Relaxed surfaces of LaSc7Au8Ge8 (P3m1)

Miller indices refer to the conventional cell with roughly a = 8.7 Å, c = 7.1 Å. A slab's termination, or an adsorbate's site, needn't be the most stable one. Unless it was free, the lattice is the bulk crystal's, which may come from another functional.

A (10-11) slab (16 Au, 16 Ge, 2 La and 14 Sc atoms), relaxed in r2SCAN with the first 24 atoms held:
48
Lattice="8.7184 0 0 4.3592 10.3268 0 0 0 24.8263" pbc="T T F"
Au 2.246 4.886 10.551
Au 6.473 4.886 10.551
Ge 4.359 0.172 10.867
Ge 8.718 0.162 10.966
Sc 2.198 2.054 11.133
Sc 6.52 2.054 11.133
Sc 4.359 7.22 11.136
Sc 8.718 7.198 11.129
Au 6.524 9.038 11.244
Au 10.912 9.038 11.244
Ge 8.718 4.388 11.84
Ge 4.359 4.434 11.855
Au 8.718 2.033 12.971
Au 4.359 2.21 13.048
Ge 6.473 7.656 13.519
Ge 10.963 7.656 13.519
Sc 2.17 4.448 13.723
Sc 6.548 4.448 13.723
Sc 4.359 9.597 13.731
La 8.718 9.6 13.702
Au 4.359 6.285 13.839
Au 8.718 6.26 13.836
Ge 2.159 1.653 14.391
Ge 6.559 1.653 14.391
La 8.718 5.046 8.213
Ge 2.222 3.009 8.333
Ge 6.496 3.009 8.333
Au 4.359 8.296 8.322
Au 8.718 8.527 8.403
Sc 4.359 4.792 8.71
Sc 6.447 10.146 8.673
Sc 10.99 10.146 8.673
Au 4.359 1.74 8.879
Au 8.718 1.858 8.987
Ge 6.53 7.174 9.162
Ge 10.907 7.174 9.162
Sc 8.718 1.878 16.128
Sc 4.359 1.957 16.167
Sc 6.478 7.126 16.201
Sc 10.959 7.126 16.201
Au 6.578 10.163 16.197
Au 10.859 10.163 16.197
Au 2.171 3.837 16.321
Au 6.547 3.837 16.321
Ge 4.359 5.138 16.292
Ge 8.718 5.154 16.283
Ge 4.359 9.089 16.619
Ge 8.718 8.99 16.801

A (10-11) slab (16 Au, 16 Ge, 2 La and 14 Sc atoms), relaxed in r2SCAN with the first 20 atoms held:
48
Lattice="8.7184 0 0 4.3592 10.3268 0 0 0 25.8648" pbc="T T F"
Sc 2.198 2.054 11.056
Sc 6.52 2.054 11.056
Sc 4.359 7.22 11.059
Sc 8.718 7.198 11.051
Au 6.524 9.038 11.166
Au 10.912 9.038 11.166
Ge 4.359 4.434 11.778
Ge 8.718 4.388 11.763
Au 8.718 2.033 12.894
Au 4.359 2.21 12.971
Ge 6.473 7.656 13.442
Ge 10.963 7.656 13.442
Sc 2.17 4.448 13.645
Sc 6.548 4.448 13.645
La 8.718 9.6 13.625
Sc 4.359 9.597 13.654
Au 4.359 6.285 13.762
Au 8.718 6.26 13.759
Ge 2.159 1.653 14.314
Ge 6.559 1.653 14.314
La 8.718 5.052 8.12
Ge 2.192 2.985 8.247
Ge 6.526 2.985 8.247
Au 8.718 8.398 8.277
Sc 4.359 4.802 8.668
Sc 6.591 10.118 8.657
Sc 10.845 10.118 8.657
Au 8.718 1.709 8.839
Au 4.359 1.792 8.837
Ge 6.416 7.191 9.061
Ge 11.021 7.191 9.061
Au 2.148 4.87 10.419
Au 6.57 4.87 10.419
Ge 4.359 0.132 10.757
Ge 8.718 0.13 10.875
Au 6.598 10.103 16.026
Au 10.839 10.103 16.026
Sc 8.718 1.798 16.067
Sc 4.359 1.955 16.118
Sc 6.13 7.11 16.094
Sc 11.306 7.11 16.094
Au 2.128 3.793 16.216
Au 6.59 3.793 16.216
Ge 4.359 5.001 16.216
Ge 8.718 5.133 16.216
Ge 4.359 9.161 16.631
Au 8.718 7.477 17.195
Ge 8.718 9.912 17.47

A (0001) slab (16 Au, 16 Ge, 2 La and 14 Sc atoms), relaxed in r2SCAN with the first 16 atoms held:
48
Lattice="8.7184 0 0 -4.3592 7.5503 0 0 0 28.4014" pbc="T T F"
Ge 4.359 2.517 12.123
Ge 0 2.592 12.057
Ge -2.114 6.254 12.057
Ge 2.114 6.254 12.057
La 0 0 13.517
Sc -2.161 3.786 13.536
Sc 2.161 3.786 13.536
Sc 0 7.529 13.536
Au 4.359 2.517 14.865
Au 0 2.593 15.042
Au -2.113 6.254 15.042
Au 2.113 6.254 15.042
Ge 2.2 1.27 15.645
Ge 6.518 1.27 15.645
Ge 4.359 5.01 15.645
Ge 0 5.034 15.688
Au 0 2.52 8.404
Au 4.359 2.517 8.384
Au -2.177 6.29 8.404
Au 2.177 6.29 8.404
Ge 2.186 1.262 8.553
Ge 6.533 1.262 8.553
Ge 0 5.034 8.584
Ge 4.359 5.026 8.553
Sc 0 0 9.889
Sc 4.359 0.009 9.944
Sc 2.187 3.771 9.944
Sc 6.531 3.771 9.944
Au 2.195 1.267 11.339
Au 6.524 1.267 11.339
Au 4.359 5.016 11.339
Au 0 5.034 11.359
Sc -2.165 3.784 16.987
Sc 2.165 3.784 16.987
Sc 0 7.533 16.987
Sc 0 0 17.05
Au 2.173 1.255 18.4
Au 6.545 1.255 18.4
Au 4.359 5.041 18.4
Au 0 5.034 18.545
Ge 0 2.518 19.233
Ge 4.359 2.517 19.155
Ge -2.179 6.291 19.233
Ge 2.179 6.291 19.233
Sc 4.359 0.064 20.238
Sc 2.235 3.743 20.238
Sc 6.483 3.743 20.238
La 0 0 20.781

A (01-11) slab (16 Au, 16 Ge, 2 La and 14 Sc atoms), relaxed in r2SCAN with the first 20 atoms held:
48
Lattice="8.7184 0 0 -4.3592 10.3268 0 0 0 25.9421" pbc="T T F"
Sc 2.161 2.038 11.147
Sc 6.557 2.038 11.147
Sc 0 7.198 11.128
Sc 4.359 7.204 11.15
Au 4.359 3.873 11.253
Au 0 3.938 11.434
Ge -2.245 9.552 11.75
Ge 2.245 9.552 11.75
Au -2.194 7.186 12.971
Au 2.194 7.186 12.971
Ge 4.359 2.582 13.524
Ge 0 2.594 13.571
Sc 2.189 4.456 13.714
Sc 6.529 4.456 13.714
La 0 9.6 13.701
Sc 4.359 9.629 13.7
Au 2.113 1.262 13.932
Au 6.605 1.262 13.932
Ge 0 6.709 14.402
Ge 4.359 6.809 14.399
Au 2.284 2.877 8.35
Ge -0.046 8.24 8.341
Ge 4.331 8.257 8.253
La -0.014 4.838 8.371
Sc -2.178 10.055 8.656
Sc 2.163 10.09 8.657
Sc 4.145 4.95 8.766
Au -2.284 6.973 8.956
Au 2.174 7.089 9.025
Ge -0.053 1.911 9.142
Ge 4.568 1.996 9.142
Au -0.023 9.999 10.436
Au 4.368 9.99 10.436
Ge -2.186 5.285 10.928
Ge 2.17 5.296 10.946
Au 0.067 4.517 15.619
Au 4.344 4.61 15.627
Sc 2.132 6.915 16.117
Sc -2.137 6.75 16.166
Au 4.366 8.774 16.231
Sc -0.364 1.788 16.281
Sc 4.803 1.927 16.302
Ge -2.246 10.157 16.305
Ge 2.189 10.085 16.366
Au -0.058 8.908 16.521
Ge 6.569 4.02 16.857
Ge 2.215 4.465 17.169
Au 2.195 2.05 17.467

A (10-12) slab (32 Au, 32 Ge, 4 La and 28 Sc atoms), relaxed in r2SCAN with the first 36 atoms held:
96
Lattice="8.7184 0 0 0 16.6633 0 0 0 28.4091" pbc="T T F"
Ge 0 8.45 12.113
Ge 4.359 8.41 12.084
La 0 2.97 12.274
Sc 4.359 2.959 12.301
Sc 0 11.322 12.29
Sc 4.359 11.303 12.277
Au 4.359 5.821 12.432
Au 0 5.965 12.56
Au 2.165 13.018 12.955
Au 6.553 13.018 12.955
Ge 4.359 14.523 13.048
Ge 0 14.483 13.139
Ge 2.2 5.021 13.665
Ge 6.518 5.021 13.665
Sc 2.189 7.886 13.893
Sc 6.529 7.886 13.893
Sc 2.198 16.231 13.883
Sc 6.52 16.231 13.883
Au 2.246 2.44 14.205
Au 6.473 2.44 14.205
Au 0 9.597 14.572
Au 4.359 9.574 14.562
Ge 2.114 11 14.692
Ge 6.604 11 14.692
Ge 0 1.568 15.277
Ge 4.359 1.608 15.305
Sc 0 4.461 15.469
Sc 4.359 4.479 15.482
Sc 0 12.78 15.493
La 4.359 12.791 15.466
Au 0 15.642 15.624
Au 4.359 15.786 15.752
Au 2.194 6.175 16.147
Au 6.524 6.175 16.147
Ge 0 7.681 16.24
Ge 4.359 7.641 16.331
Au 2.183 16.317 8.325
Ge 2.134 8.202 8.39
Ge 6.583 8.198 8.387
Au 0.001 6.905 8.671
Au 4.356 6.925 8.747
La 4.364 10.119 8.708
Ge 8.594 15.363 8.837
Ge 4.535 15.497 8.814
Sc 0.037 1.392 9.226
Sc 8.714 9.801 9.232
Sc 4.32 1.516 9.282
Ge 8.702 4.58 9.604
Au 0.015 12.913 9.642
Au 4.345 13.107 9.706
Au 6.533 3.227 9.927
Au 2.175 3.262 9.934
Ge 4.366 4.603 9.852
Ge 2.178 11.823 10.466
Ge 6.545 11.825 10.463
Sc 2.141 6.308 10.557
Sc 6.574 6.315 10.561
Sc 6.565 14.744 10.591
Sc 2.151 14.705 10.652
Au 2.198 9.238 10.939
Au 6.519 9.231 10.936
Au 0.002 16.403 11.431
Au 4.35 16.419 11.415
Ge 2.243 1.139 11.493
Ge 6.468 1.132 11.478
Ge 2.164 14.87 16.85
Ge 6.553 14.917 16.851
Sc 2.161 1.127 16.957
Sc 6.562 1.139 16.978
Sc 2.112 9.359 17.029
Sc 6.598 9.417 17.017
Au 2.084 12.34 17.513
Au 6.599 12.454 17.633
Au 4.359 2.743 17.828
Au 0.006 2.807 17.837
Ge 6.479 4.212 17.809
Ge 2.251 4.228 17.897
Sc 4.366 14.605 18.627
Sc 8.715 14.595 18.588
Sc 4.164 6.256 18.694
Ge 4.348 11.742 18.689
Au 4.386 9.081 18.786
Ge 8.705 11.735 18.822
La 0.075 6.087 18.923
Au 8.665 9.1 19.003
Au 2.172 16.227 19.228
Au 6.551 16.257 19.26
Ge 4.36 0.796 19.763
Ge 0.002 0.856 19.751
Sc 2.214 2.42 19.912
Ge 2.258 8.039 19.893
Sc 6.493 2.536 19.985
Sc 6.479 10.633 20.011
Sc 2.211 10.669 19.978
Ge 6.411 8.016 20.091
Au 6.244 5.339 20.335

A (11-22) slab (32 Au, 32 Ge, 4 La and 28 Sc atoms), relaxed in r2SCAN with the first 41 atoms held:
96
Lattice="11.2091 0 0 0 15.1006 0 0 0 25.883" pbc="T T F"
Au 0.237 8.847 10.753
La 8.844 0 10.895
Sc 3.241 7.55 10.897
Sc 8.856 7.572 10.91
Sc 3.254 15.09 10.913
Ge 6.282 8.846 11.089
Ge 6.181 1.296 11.171
Ge 0.652 6.28 11.193
Ge 0.684 13.83 11.167
Au 9.692 5.034 11.944
Au 4.083 10.084 11.939
Au 4.095 2.517 11.954
Au 9.803 12.507 12.081
Sc 1.551 3.781 12.289
Sc 7.146 3.764 12.292
Sc 1.566 11.331 12.277
Sc 7.175 11.315 12.268
Ge 4.536 4.958 12.5
Ge 10.181 2.541 12.55
Ge 10.208 10.067 12.583
Ge 4.577 12.584 12.551
Au 2.376 6.284 13.318
Au 2.399 13.834 13.3
Au 8.159 8.847 13.41
Au 8.056 1.297 13.493
Sc 5.466 0.022 13.65
Sc 11.06 0 13.637
La 5.453 7.55 13.635
Sc 11.072 7.539 13.653
Ge 2.892 1.296 13.828
Ge 8.502 6.28 13.907
Ge 2.79 8.846 13.911
Ge 8.47 13.83 13.933
Au 0.693 2.534 14.679
Au 0.705 10.067 14.694
Au 6.301 12.584 14.684
Au 6.412 4.957 14.821
Sc 3.785 3.764 15.008
Sc 9.384 3.781 15.017
Sc 3.756 11.315 15.032
Sc 9.37 11.331 15.028
La 1.224 7.691 7.993
Ge 9.877 1.397 8.199
Ge 4.255 6.227 8.334
Ge 9.667 8.894 8.345
Ge 4.088 13.783 8.294
Au 9.92 13.813 8.321
Sc 6.617 15.03 8.318
Sc 1.167 0.091 8.391
Au 4.154 1.252 8.392
Au 9.689 6.305 8.432
Sc 6.863 7.41 8.372
Au 4.4 8.833 8.492
Au 7.682 2.44 9.255
Au 7.543 10.025 9.252
Au 2.03 12.61 9.36
Sc 5.007 3.768 9.477
Sc 10.584 3.776 9.483
Au 2.199 5.104 9.48
Sc 4.929 11.416 9.517
Sc 10.472 11.285 9.556
Ge 7.867 12.501 9.593
Ge 2.404 2.579 9.724
Ge 2.363 10.096 9.744
Ge 7.944 4.962 9.784
Au 5.803 6.263 10.628
Au 5.763 13.842 10.627
Au 0.337 1.342 10.667
Ge 1.272 12.542 15.203
Ge 1.246 5.103 15.254
Ge 6.867 10.036 15.308
Ge 6.889 2.477 15.364
Au 10.463 13.766 16.12
Au 10.385 6.12 16.243
Au 4.949 1.417 16.44
Sc 2.217 7.881 16.425
Sc 7.823 7.318 16.521
Sc 7.891 14.819 16.486
Au 4.897 9.106 16.574
La 2.23 0.08 16.67
Ge 10.786 8.585 16.741
Ge 5.278 14.034 16.726
Ge 10.656 1.138 16.77
Ge 5.182 6.566 16.857
Au 3.091 5.201 17.154
Au 8.769 9.998 17.242
Au 8.666 2.555 17.304
Sc 0.626 3.48 17.424
Sc 0.463 11.076 17.457
Sc 6.459 11.767 17.485
Sc 5.974 4.083 17.575
Au 3.571 12.341 17.55
Ge 8.734 5.004 17.88
Ge 9.091 12.492 17.921
Ge 3.358 2.77 17.96
Ge 3.009 9.989 18.036

A (01-12) slab (32 Au, 32 Ge, 4 La and 28 Sc atoms), relaxed in r2SCAN with the first 36 atoms held:
96
Lattice="8.7184 0 0 0 16.6633 0 0 0 28.4338" pbc="T T F"
Ge 2.245 6.507 12.189
Ge 6.473 6.507 12.189
Sc 2.189 1.053 12.482
Sc 6.529 1.053 12.482
Sc 2.198 9.369 12.485
Sc 6.52 9.369 12.485
Au 2.194 3.879 12.619
Au 6.524 3.879 12.619
Au 0 11.081 13.153
Au 4.359 11.086 13.346
Ge 2.159 12.54 13.333
Ge 6.559 12.54 13.333
Ge 0 2.983 13.833
Ge 4.359 3.079 13.86
La 0 5.949 14.059
Sc 4.359 5.977 14.068
Sc 0 14.281 14.085
Sc 4.359 14.282 14.062
Au 0 0.474 14.229
Au 4.359 0.481 14.205
Au 2.246 7.769 14.894
Au 6.473 7.769 14.894
Ge 0 9.151 14.914
Ge 4.359 9.148 14.962
Ge 2.114 16.328 15.381
Ge 6.604 16.328 15.381
Sc 2.161 2.526 15.678
Sc 6.557 2.526 15.678
Sc 2.17 10.874 15.674
Sc 6.548 10.874 15.674
Au 2.165 13.7 15.811
Au 6.553 13.7 15.811
Au 4.359 4.239 16.345
Au 0 4.244 16.538
Ge 2.2 5.698 16.525
Ge 6.518 5.698 16.525
Au 4.359 15.372 8.127
Ge 0 6.374 8.522
Ge 4.359 6.405 8.56
Au 2.188 5.074 8.886
Au 6.531 5.074 8.886
Ge 1.423 13.588 8.952
Ge 7.295 13.588 8.952
Sc 2.168 7.968 9.362
Sc 6.551 7.968 9.362
Sc 2.178 16.274 9.529
Sc 6.54 16.274 9.529
Au 2.069 11.007 9.746
Au 6.649 11.007 9.746
Ge 2.18 2.733 10.009
Ge 6.538 2.733 10.009
La 4.359 13.024 10.116
Au 0 1.398 10.225
Au 4.359 1.446 10.337
Ge 4.359 9.96 10.559
Sc 0 4.415 10.686
Ge 0 9.801 10.689
Sc 4.359 4.5 10.752
Au 0 7.271 11.079
Au 4.359 7.425 11.097
Sc 0 12.679 11.066
Au 2.115 14.515 11.639
Au 6.603 14.515 11.639
Ge 4.359 15.929 11.736
Ge 0 15.993 11.739
Ge 4.359 12.78 16.842
Ge 0 12.938 17.085
Sc 0 15.966 17.115
Sc 4.359 7.358 17.253
La 4.359 15.738 17.335
Sc 0 7.477 17.362
Au 0 10.347 17.416
Au 4.359 10.273 17.419
Ge 0 2.189 17.966
Ge 4.359 2.412 18.216
Au 2.211 1.032 18.387
Au 6.507 1.032 18.387
Ge 2.168 9.806 18.735
Ge 6.551 9.806 18.735
Sc 2.39 12.666 18.774
Sc 6.329 12.666 18.774
Sc 2.539 4.416 18.904
Sc 6.18 4.416 18.904
Au 2.131 7.175 19.176
Au 6.587 7.175 19.176
Au 0 14.329 19.338
Au 0 3.64 19.994
Sc 4.359 8.898 20.04
Au 4.359 14.119 20.012
Ge 4.359 6.172 20.126
Ge 2.165 15.583 20.087
Ge 6.554 15.583 20.087
Sc 0 0.571 20.244
Sc 4.359 0.545 20.314
Ge 0 6.11 20.428
La 0 8.992 20.615

A (20-21) slab (32 Au, 32 Ge, 4 La and 28 Sc atoms), relaxed in r2SCAN with the first 36 atoms held:
96
Lattice="8.7184 0 0 4.3592 15.9859 0 0 0 28.9502" pbc="T T F"
Ge 4.359 6.917 12.528
Ge 8.718 6.869 12.529
Ge 6.518 14.878 12.497
Ge 10.919 14.878 12.497
Sc 2.198 4.432 12.611
Sc 6.52 4.432 12.611
Sc 4.359 12.41 12.64
La 8.718 12.403 12.612
Ge 4.359 2.565 12.965
Ge 8.718 2.587 13.063
Ge 6.473 10.504 13.065
Ge 10.963 10.504 13.065
Au 2.165 1.303 13.793
Au 6.553 1.303 13.793
Au 4.359 9.309 13.809
Au 8.718 9.284 13.815
Sc 2.17 7.532 14.291
Sc 6.548 7.532 14.291
Sc 4.359 15.533 14.277
Sc 8.718 15.51 14.277
Au 8.718 5.004 14.358
Au 4.359 5.196 14.374
Au 6.473 13.135 14.475
Au 10.964 13.135 14.475
Ge 2.159 5.102 15.825
Ge 6.559 5.102 15.825
La 4.359 2.627 15.939
Sc 6.52 10.642 15.939
Sc 10.917 10.642 15.939
Ge 4.359 13.127 15.855
Ge 8.718 13.078 15.856
Sc 8.718 2.634 15.968
Ge 4.359 8.774 16.293
Ge 2.114 0.728 16.392
Ge 6.604 0.728 16.392
Ge 8.718 8.797 16.39
Au 2.168 0.577 8.326
La 8.72 6.351 8.926
Ge 8.521 0.667 9.134
Ge 4.544 0.79 9.081
Ge 6.481 8.585 9.215
Ge 10.96 8.582 9.216
Sc 4.352 6.36 9.492
Ge 8.742 12.373 9.509
Sc 6.554 14.052 9.54
Sc 10.888 14.149 9.526
Ge 2.224 4.442 9.736
Ge 6.479 4.477 9.764
Ge 4.343 12.389 9.755
Au 6.567 11.122 10.327
Au 10.875 11.115 10.324
Au 4.352 3.194 10.446
Au 8.705 3.213 10.45
Sc 6.554 1.397 10.92
Sc 8.719 9.296 10.867
Sc 4.364 9.393 10.901
Sc 2.135 1.394 10.977
Au 4.366 14.917 11.128
Au 8.71 15.115 11.093
Au 2.165 6.914 11.228
Au 6.552 6.927 11.233
Au 2.162 7.616 17.183
Au 6.558 7.617 17.181
Au 4.368 15.532 17.159
Au 8.713 15.542 17.204
Sc 4.362 5.888 17.435
Sc 8.716 5.76 17.499
Sc 6.536 13.724 17.524
Sc 10.896 13.74 17.507
Au 4.371 11.31 17.614
Au 8.733 11.215 17.708
Au 1.991 3.339 17.793
Au 6.701 3.382 17.767
Ge 4.342 3.423 18.981
Ge 6.539 11.222 19.183
Ge 10.942 11.259 19.188
Sc 2.129 0.867 19.294
Sc 6.718 0.879 19.252
Sc 8.704 8.788 19.349
Ge 8.682 3.032 19.467
La 4.356 8.9 19.552
Ge 2.063 7 19.842
Ge 6.636 6.991 19.84
Ge 4.409 15.147 19.812
Ge 8.767 15.256 19.926
Au 8.708 5.603 20.216
Au 4.349 5.856 20.184
Au 6.627 13.978 20.232
Au 10.9 13.971 20.202
Sc 4.405 12.403 20.348
Sc 8.743 12.228 20.501
Sc 2.285 4.093 20.629
Sc 6.388 4.059 20.627
Au 4.749 1.73 20.916
Au 8.752 9.909 21.828
Au 2.128 1.712 21.904
